Relaxed structures from a DFT study of the aqueous equilibrium [Zr(OH)4(H2O)2] + C2H4O3 ⇌ [Zr(C2H2O3)(OH)2(H2O)3] + H2O; ligand, in any protonation state: glycolate

They can include metastable forms and fragments. Learned potentials proposed many of the starting structures.

A dissolved species (2 C, 8 H, 7 O and 1 Zr atoms, singlet), relaxed in B3LYP-D4 in a continuum of water:
18
pbc="F F F"
Zr -0.058 -0.768 0.307
O -1.819 -0.099 -0.399
C -2.119 1.262 -0.537
C -0.91 2.114 -0.138
O 0.111 1.424 0.263
O -0.94 3.348 -0.2
H -2.97 1.559 0.105
H -2.392 1.516 -1.578
O -0.561 -1.134 2.203
O 2.066 -0.642 1.184
O -0.106 -2.617 -0.466
O 1.249 -0.389 -1.566
H -0.021 -1.458 2.937
H 2.766 -0.167 0.706
H 2.165 -0.408 2.122
H -0.025 -2.918 -1.381
H 1.719 0.455 -1.663
H 1.845 -1.079 -1.9

A dissolved species (2 C, 10 H, 8 O and 1 Zr atoms, singlet), relaxed in B3LYP-D4 in a continuum of water:
21
pbc="F F F"
Zr -1.006 -0.78 0.949
O 1.18 1.301 -1.13
C 1.915 0.26 -1.768
C 1.447 -1.128 -1.343
O 0.507 -1.234 -0.476
O 2.012 -2.098 -1.864
H 1.807 0.326 -2.863
H 2.987 0.337 -1.523
O 0.629 0.825 1.483
O -1.447 0.777 -0.736
O -0.262 -1.901 2.433
O -2.278 0.345 2.014
O -2.295 -2.097 0.169
H -3.261 -2.062 0.156
H -2.649 1.218 1.83
H 0.335 1.595 1.995
H -1.99 1.543 -0.494
H 0.46 -1.693 3.041
H 1.503 2.16 -1.445
H 0.989 1.173 0.631
H -0.583 1.132 -1.059

A dissolved species (2 C, 8 H, 7 O and 1 Zr atoms, singlet), relaxed in B3LYP-D4 in a continuum of water:
18
pbc="F F F"
Zr -0.54 -0.896 0.573
O 0.722 -0.162 -1.238
C 0.468 1.128 -1.799
C -0.794 1.685 -1.156
O -1.263 2.754 -1.552
O -1.295 0.971 -0.202
H 1.305 1.812 -1.59
H 0.326 1.054 -2.888
O -1.585 -0.946 2.279
O 0.869 0.683 1.644
O -1.734 -2.058 -0.521
O 1.01 -2.114 0.876
H 1.932 -2.059 0.591
H 0.468 1.518 1.933
H -1.389 -0.489 3.108
H -1.54 -2.814 -1.092
H 1.394 0.365 2.396
H 1.645 -0.433 -1.364

A dissolved species (2 C, 10 H, 8 O and 1 Zr atoms, singlet), relaxed in B3LYP-D4 in a continuum of water:
21
pbc="F F F"
Zr -0.111 -0.268 0.442
O 1.133 -1.617 -0.464
C 2.092 -1.252 -1.411
C 1.902 0.206 -1.818
O 0.978 0.812 -1.145
O 2.584 0.738 -2.703
H 3.122 -1.357 -1.017
H 2.032 -1.881 -2.32
O 1.101 -0.036 2.031
O -0.444 2.072 0.629
O -1.178 -1.971 0.862
O -1.771 0.093 -1.134
O -1.892 0.282 1.965
H -2.496 1.007 1.736
H -0.417 2.464 1.517
H -2.686 -0.134 -0.903
H -0.881 -2.777 0.418
H 0.965 0.628 2.721
H 0.226 2.541 0.105
H -2.45 -0.505 2.077
H -1.809 0.951 -1.588

A dissolved species with 12 outer waters (2 C, 32 H, 19 O and 1 Zr atoms, singlet), relaxed in B3LYP-D4 in a continuum of water:
54
pbc="F F F"
Zr -1.288 -1.626 0.208
O -0.736 -0.902 -1.926
C -1.354 0.28 -2.417
C -2.586 0.565 -1.57
O -3.383 1.453 -1.906
O -2.717 -0.157 -0.515
H -0.673 1.142 -2.336
H -1.651 0.164 -3.471
O -1.808 -1.625 2.126
O -0.103 0.319 0.687
O -2.328 -3.197 -0.389
O 0.587 -2.471 0.151
H 1.216 -2.163 -0.528
H -0.594 1.197 0.725
H -1.662 -0.9 2.773
H -2.124 -4.056 -0.82
H 0.4 0.261 1.544
H 0.239 -0.942 -2.146
O -1.187 2.708 0.82
H -0.976 3.156 -0.034
H -0.555 3.1 1.469
O 2.094 1.221 -0.691
H 1.837 1.971 -1.25
H 1.252 0.913 -0.27
O 2.896 2.134 1.796
H 3.827 2.385 1.883
H 2.763 1.867 0.854
O 1.878 -1.116 -2.095
H 2.38 -1.231 -2.916
H 2.155 -0.25 -1.71
O 0.705 3.625 2.617
H 1.539 3.18 2.334
H 0.888 4.573 2.544
O 1.961 -2.412 2.491
H 2.882 -2.634 2.288
H 1.482 -2.467 1.621
O -0.514 4.003 -1.531
H 0.324 3.655 -1.87
H -1.167 3.845 -2.257
O 1.335 0.185 2.978
H 2.04 0.808 2.695
H 1.685 -0.735 2.868
O -2.448 3.516 -3.419
H -2.831 2.721 -2.971
H -2.096 3.187 -4.26
O -1.243 0.496 3.906
H -1.598 1.297 3.491
H -0.291 0.488 3.656
O -1.529 -5.646 -1.442
H -0.65 -5.553 -0.995
H -1.335 -5.598 -2.391
O 0.75 -5.177 -0.013
H 1.597 -5.373 -0.44
H 0.715 -4.186 0.052

A dissolved species with 12 outer waters (2 C, 32 H, 19 O and 1 Zr atoms, singlet), relaxed in B3LYP-D4 in a continuum of water:
54
pbc="F F F"
Zr -0.74 0.158 -0.342
O 0.37 0.99 -2.206
C -0.1 2.211 -2.764
C -1.427 2.578 -2.115
O -1.994 3.641 -2.393
O -1.883 1.72 -1.269
H 0.618 3.026 -2.585
H -0.252 2.112 -3.852
O -1.738 0.1 1.379
O 0.387 2.02 0.474
O -1.671 -1.28 -1.439
O 0.945 -0.925 0.005
H 1.486 -1.306 -0.724
H -0.152 2.468 1.172
H -1.45 -0.39 2.184
H -1.864 -2.143 -1
H 1.289 1.807 0.821
H 1.377 0.986 -2.141
O -1.989 -3.645 -0.03
H -1.187 -3.542 0.536
H -1.824 -4.44 -0.559
O -1.66 2.846 2.068
H -2.188 3.344 1.401
H -1.883 1.9 1.918
O -0.016 -2.055 -3.484
H -0.293 -2.948 -3.738
H -0.641 -1.787 -2.761
O -3.462 -0.517 -3.351
H -2.825 -0.817 -2.656
H -3.523 -1.264 -3.965
O -3.131 4.298 0.152
H -3.052 5.257 0.269
H -2.812 4.128 -0.762
O 2.774 0.878 0.919
H 3.132 0.713 1.826
H 2.196 0.102 0.714
O -0.703 -1.39 3.492
H -0.356 -2.088 2.879
H -1.339 -1.84 4.069
O 1.317 -0.109 4.853
H 0.601 -0.598 4.377
H 1.468 -0.612 5.667
O 0.215 -3.017 1.525
H 0.571 -2.275 0.96
H 0.95 -3.632 1.662
O 2.977 0.838 -1.958
H 3.118 0.957 -0.997
H 2.969 -0.138 -2.085
O 3.629 0.407 3.484
H 4.192 -0.38 3.542
H 2.807 0.173 3.985
O 2.362 -1.844 -2.203
H 2.863 -2.673 -2.211
H 1.543 -2.004 -2.743

A dissolved species with 12 outer waters (2 C, 32 H, 19 O and 1 Zr atoms, singlet), relaxed in B3LYP-D4 in a continuum of water:
54
pbc="F F F"
Zr -1.028 -0.827 -0.748
O -2.685 -0.15 -1.682
C -3.148 1.165 -1.592
C -2.175 1.996 -0.76
O -1.106 1.371 -0.406
O -2.42 3.175 -0.444
H -4.142 1.219 -1.112
H -3.24 1.641 -2.586
O -1.734 -1.118 1.127
O 0.988 -0.761 0.25
O -1.157 -2.76 -1.349
O 0.327 -0.396 -2.499
H -1.808 -2.038 1.449
H 1.827 -0.446 -0.18
H 1.076 -0.536 1.217
H -1.527 -3.156 -2.151
H 0.845 0.461 -2.491
H 0.992 -1.109 -2.715
O -1.257 0.78 3.033
H -1.526 0.145 2.321
H -1.328 1.684 2.65
O 1.288 0.057 2.774
H 0.358 0.364 2.986
H 1.538 -0.572 3.467
O -4.81 4.325 -1.24
H -4.736 5.262 -1.005
H -3.954 3.928 -0.956
O 2.973 1.813 1.551
H 3.582 2.291 2.132
H 2.432 1.225 2.134
O 1.912 1.753 -2.402
H 1.594 2.333 -1.666
H 2.614 1.229 -1.961
O 2.109 -2.358 -2.967
H 2.012 -2.871 -2.132
H 3.016 -2.015 -2.949
O 0.685 -5.132 1.663
H 1.115 -4.757 2.447
H 1.048 -4.615 0.904
O -1.86 -4.021 1.131
H -1.014 -4.435 1.412
H -1.676 -3.711 0.218
O 3.359 0.202 -0.608
H 3.444 0.792 0.181
H 4.122 -0.394 -0.589
O 1.079 3.065 -0.104
H 1.734 2.677 0.516
H 0.297 2.474 -0.059
O 1.377 -3.557 -0.531
H 1.485 -2.706 -0.063
H 0.453 -3.477 -0.87
O -1.297 3.44 2.109
H -1.695 3.436 1.209
H -0.358 3.615 1.94

A dissolved species with 12 outer waters (2 C, 32 H, 19 O and 1 Zr atoms, singlet), relaxed in B3LYP-D4 in a continuum of water:
54
pbc="F F F"
Zr -1.06 -0.921 0.325
O -2.829 -0.088 -0.255
C -3.073 1.29 -0.25
C -1.806 2.041 0.147
O -0.797 1.282 0.422
O -1.773 3.28 0.185
H -3.872 1.563 0.465
H -3.386 1.651 -1.246
O -1.533 -1.401 2.201
O 1.041 -0.992 1.15
O -1.467 -2.706 -0.546
O 0.175 -0.602 -1.552
H -0.908 -1.444 2.947
H 1.773 -0.394 0.831
H 1.089 -1.017 2.149
H -1.564 -2.837 -1.5
H 0.713 0.235 -1.571
H 0.757 -1.355 -1.876
O 2.969 0.68 0.371
H 2.626 1.105 -0.445
H 3.858 0.353 0.165
O -0.323 -4.926 0.488
H -0.815 -4.136 0.138
H -0.635 -5.034 1.399
O -4.482 -1.559 -1.843
H -4.194 -2.475 -1.719
H -3.881 -1.034 -1.258
O 0.84 -1.049 3.787
H 1.497 -1.504 4.334
H 0.857 -0.091 4.06
O 0.767 1.589 4.262
H 1.174 1.9 5.085
H 1.305 1.999 3.531
O 1.287 1.846 -1.401
H 0.652 1.961 -0.666
H 0.856 2.271 -2.185
O 1.649 -2.662 -2.288
H 1.878 -3.038 -1.396
H 2.496 -2.43 -2.697
O 2.215 2.665 2.254
H 2.534 1.979 1.631
H 1.653 3.271 1.712
O -0.165 2.797 -3.491
H -0.706 1.975 -3.599
H 0.297 2.91 -4.335
O 2.047 -3.52 0.26
H 1.267 -4.108 0.399
H 1.761 -2.665 0.644
O 0.634 4.416 0.822
H 1.061 4.608 -0.026
H -0.228 3.991 0.58
O -1.604 0.451 -3.475
H -1.041 -0.042 -2.839
H -1.589 -0.077 -4.287

A dissolved species with 12 outer waters (2 C, 34 H, 20 O and 1 Zr atoms, singlet), relaxed in B3LYP-D4 in a continuum of water:
57
pbc="F F F"
Zr -0.19 -0.979 0.189
O 0.441 -2.845 -0.5
C 1.625 -3.032 -1.216
C 2.229 -1.687 -1.576
O 1.53 -0.679 -1.168
O 3.304 -1.576 -2.183
H 2.378 -3.595 -0.631
H 1.456 -3.597 -2.152
O 1.007 -0.966 1.804
O 0.123 1.343 -0.051
O -1.799 -2.178 0.756
O -1.455 -0.497 -1.613
O -1.592 0.335 1.662
H -2.201 0.942 1.19
H 0.406 1.782 0.787
H -2.428 -0.554 -1.459
H -1.792 -3.108 0.461
H 0.686 -0.951 2.735
H 0.701 1.67 -0.789
H -2.126 -0.2 2.292
H -1.263 0.207 -2.304
O -0.077 -1.033 4.382
H -0.992 -1.27 4.109
H -0.148 -0.13 4.726
O -1.289 -4.836 -0.336
H -0.537 -4.185 -0.431
H -1.009 -5.445 0.363
O 4.126 2.826 -1.985
H 4.399 2 -1.503
H 4.222 3.54 -1.336
O 0.353 2.202 2.525
H -0.035 3.075 2.691
H -0.406 1.582 2.538
O -0.896 1.335 -3.432
H -1.557 2.046 -3.252
H -0.031 1.679 -3.122
O -2.527 -1.684 3.235
H -3.435 -1.926 3.468
H -2.342 -2.062 2.327
O 3.249 0.545 1.614
H 2.43 -0.017 1.673
H 2.93 1.449 1.756
O 4.688 0.467 -0.753
H 4.154 0.468 0.078
H 4.252 -0.202 -1.324
O -3.911 -1.072 -0.577
H -4.277 -0.333 -0.068
H -3.258 -1.506 0.031
O -2.925 3.064 -2.731
H -2.761 4.013 -2.835
H -2.835 2.892 -1.763
O -2.46 2.378 -0.089
H -1.508 2.148 -0.197
H -2.463 3.177 0.459
O 1.589 1.816 -2.244
H 1.796 0.875 -2.041
H 2.455 2.289 -2.191

A dissolved species with 12 outer waters (2 C, 34 H, 20 O and 1 Zr atoms, singlet), relaxed in B3LYP-D4 in a continuum of water:
57
pbc="F F F"
Zr 0.145 -0.554 -0.402
O 0.896 -2.232 -1.393
C 1.987 -2.164 -2.266
C 2.368 -0.707 -2.488
O 1.759 0.113 -1.708
O 3.192 -0.351 -3.35
H 2.876 -2.686 -1.86
H 1.76 -2.626 -3.244
O 1.233 -1.016 1.249
O 0.722 1.652 0.206
O -1.527 -1.82 -0.402
O -0.937 0.485 -2.068
O -1.379 0.364 1.115
H -1.991 1.066 0.777
H 0.817 1.689 1.189
H -1.921 0.43 -2.068
H -1.43 -2.595 -0.973
H 1.356 -0.337 1.939
H 1.565 2.035 -0.168
H -1.965 -0.316 1.529
H -0.627 1.299 -2.562
O -3.517 -0.149 -1.451
H -2.952 -0.81 -0.983
H -3.561 0.62 -0.849
O 0.515 -4.626 -0.245
H -0.408 -4.875 -0.4
H 0.627 -3.75 -0.711
O -0.708 0.029 4.496
H -1.593 0.389 4.332
H -0.779 -0.927 4.26
O -0.979 -2.64 3.811
H -1.172 -3.27 4.52
H -0.245 -3.046 3.269
O 2.911 2.865 -0.767
H 2.846 3.817 -0.6
H 2.895 2.773 -1.751
O -0.062 2.68 -3.271
H -0.238 3.247 -2.491
H 0.917 2.617 -3.351
O 1.093 1.313 2.905
H 0.434 0.893 3.516
H 1.783 1.695 3.466
O 1.042 -3.489 2.26
H 0.797 -4.003 1.456
H 1.181 -2.57 1.902
O -0.921 3.642 -0.775
H -0.329 2.983 -0.338
H -0.726 4.491 -0.349
O -2.85 -1.798 1.931
H -2.428 -2.031 1.065
H -2.255 -2.176 2.616
O -3.102 2.219 0.095
H -3.642 2.7 0.74
H -2.434 2.866 -0.24
O 2.726 2.367 -3.472
H 3.262 2.813 -4.144
H 2.974 1.407 -3.506
